Relaxed surfaces of Zr5Sn9Pd6 (P2221)

Miller indices refer to the conventional cell with roughly a = 21.7 Å, b = 6.4 Å, c = 6.4 Å. A slab's termination, or an adsorbate's site, needn't be the most stable one. Unless it was free, the lattice is the bulk crystal's, which may come from another functional.

A (100) slab (12 Pd, 18 Sn and 10 Zr atoms), relaxed in RPBE:
40
Lattice="6.4495 0 0 0 6.4625 0 0 0 34.2122" pbc="T T F"
Sn 1.799 1.803 7.295
Sn 4.65 4.659 7.295
Sn 5.036 1.416 7.432
Sn 1.414 5.046 7.432
Pd 3.225 0 9.119
Pd 0 3.231 9.119
Zr 1.606 1.609 10.664
Sn 4.835 1.618 10.689
Sn 1.615 4.844 10.689
Zr 4.843 4.853 10.664
Pd 0 0 12.287
Pd 3.225 3.231 12.28
Sn 1.613 1.617 13.891
Zr 4.837 1.616 13.903
Zr 1.613 4.847 13.903
Sn 4.836 4.846 13.891
Pd 3.225 0 15.505
Pd 0 3.231 15.505
Zr 1.612 1.616 17.106
Sn 4.837 1.616 17.106
Sn 1.612 4.847 17.106
Zr 4.837 4.847 17.106
Pd 0 0 18.708
Pd 3.225 3.231 18.707
Sn 1.613 1.614 20.321
Zr 4.837 1.616 20.309
Zr 1.613 4.847 20.309
Sn 4.836 4.848 20.321
Pd 3.225 0 21.932
Pd 0 3.231 21.925
Zr 1.606 1.622 23.548
Sn 4.835 1.613 23.523
Sn 1.615 4.85 23.523
Zr 4.843 4.841 23.548
Pd 0 0 25.093
Pd 3.225 3.231 25.093
Sn 5.036 1.815 26.78
Sn 1.414 4.647 26.78
Sn 1.799 1.428 26.917
Sn 4.65 5.035 26.917

A (100) slab with CO added as an adsorbate (1 C, 1 O, 12 Pd, 18 Sn and 10 Zr atoms), relaxed in RPBE with the first 22 atoms held:
42
Lattice="6.4495 0 0 0 6.4625 0 0 0 34.2122" pbc="T T F"
Sn 1.799 1.803 6.045
Sn 4.65 4.659 6.045
Sn 5.036 1.416 6.182
Sn 1.414 5.046 6.182
Pd 3.225 0 7.869
Pd 0 3.231 7.869
Zr 1.606 1.609 9.414
Sn 4.835 1.618 9.439
Sn 1.615 4.844 9.439
Zr 4.843 4.853 9.414
Pd 0 0 11.037
Pd 3.225 3.231 11.03
Sn 1.613 1.617 12.641
Sn 4.836 4.846 12.641
Zr 4.837 1.616 12.653
Zr 1.613 4.847 12.653
Pd 3.225 0 14.255
Pd 0 3.231 14.255
Zr 1.612 1.616 15.856
Sn 4.837 1.616 15.856
Sn 1.612 4.847 15.856
Zr 4.837 4.847 15.856
Pd 0 0 17.458
Pd 3.225 3.231 17.457
Sn 1.614 1.614 19.073
Zr 4.837 1.616 19.058
Zr 1.612 4.847 19.058
Sn 4.835 4.849 19.073
Pd 3.225 0 20.681
Pd 0 3.231 20.675
Zr 1.604 1.624 22.303
Sn 4.834 1.613 22.266
Zr 4.845 4.839 22.303
Sn 1.615 4.85 22.265
Pd -0.001 0 23.846
Pd 3.224 3.231 23.846
Sn 5.004 1.784 25.485
Sn 1.444 4.679 25.483
Sn 1.762 1.465 25.759
Sn 4.686 4.998 25.759
C 3.325 3.094 30.2
O 2.526 3.769 30.656

A (100) slab with CO added as an adsorbate (1 C, 1 O, 12 Pd, 18 Sn and 10 Zr atoms), relaxed in RPBE with the first 22 atoms held:
42
Lattice="6.4495 0 0 0 6.4625 0 0 0 34.2122" pbc="T T F"
Sn 1.799 1.803 6.045
Sn 4.65 4.659 6.045
Sn 5.036 1.416 6.182
Sn 1.414 5.046 6.182
Pd 3.225 0 7.869
Pd 0 3.231 7.869
Zr 1.606 1.609 9.414
Sn 4.835 1.618 9.439
Sn 1.615 4.844 9.439
Zr 4.843 4.853 9.414
Pd 0 0 11.037
Pd 3.225 3.231 11.03
Sn 1.613 1.617 12.641
Sn 4.836 4.846 12.641
Zr 4.837 1.616 12.653
Zr 1.613 4.847 12.653
Pd 3.225 0 14.255
Pd 0 3.231 14.255
Zr 1.612 1.616 15.856
Sn 4.837 1.616 15.856
Sn 1.612 4.847 15.856
Zr 4.837 4.847 15.856
Pd 3.228 3.229 17.466
Pd 0.004 6.46 17.466
Sn 1.621 1.609 19.07
Zr 4.845 1.612 19.055
Zr 1.618 4.841 19.055
Sn 4.848 4.838 19.085
Pd 0.012 3.223 20.692
Pd 3.238 6.452 20.671
Zr 1.644 1.589 22.268
Sn 4.838 1.615 22.259
Sn 1.616 4.85 22.261
Zr 4.84 4.847 22.361
Pd 6.436 0 23.88
Pd 3.229 3.25 23.881
Sn 0.793 2.435 25.142
Sn 4.338 1.193 25.417
Sn 2.031 5.346 25.421
Sn 5.1 4.586 25.813
C 1.69 1.555 27.206
O 1.733 1.506 28.358
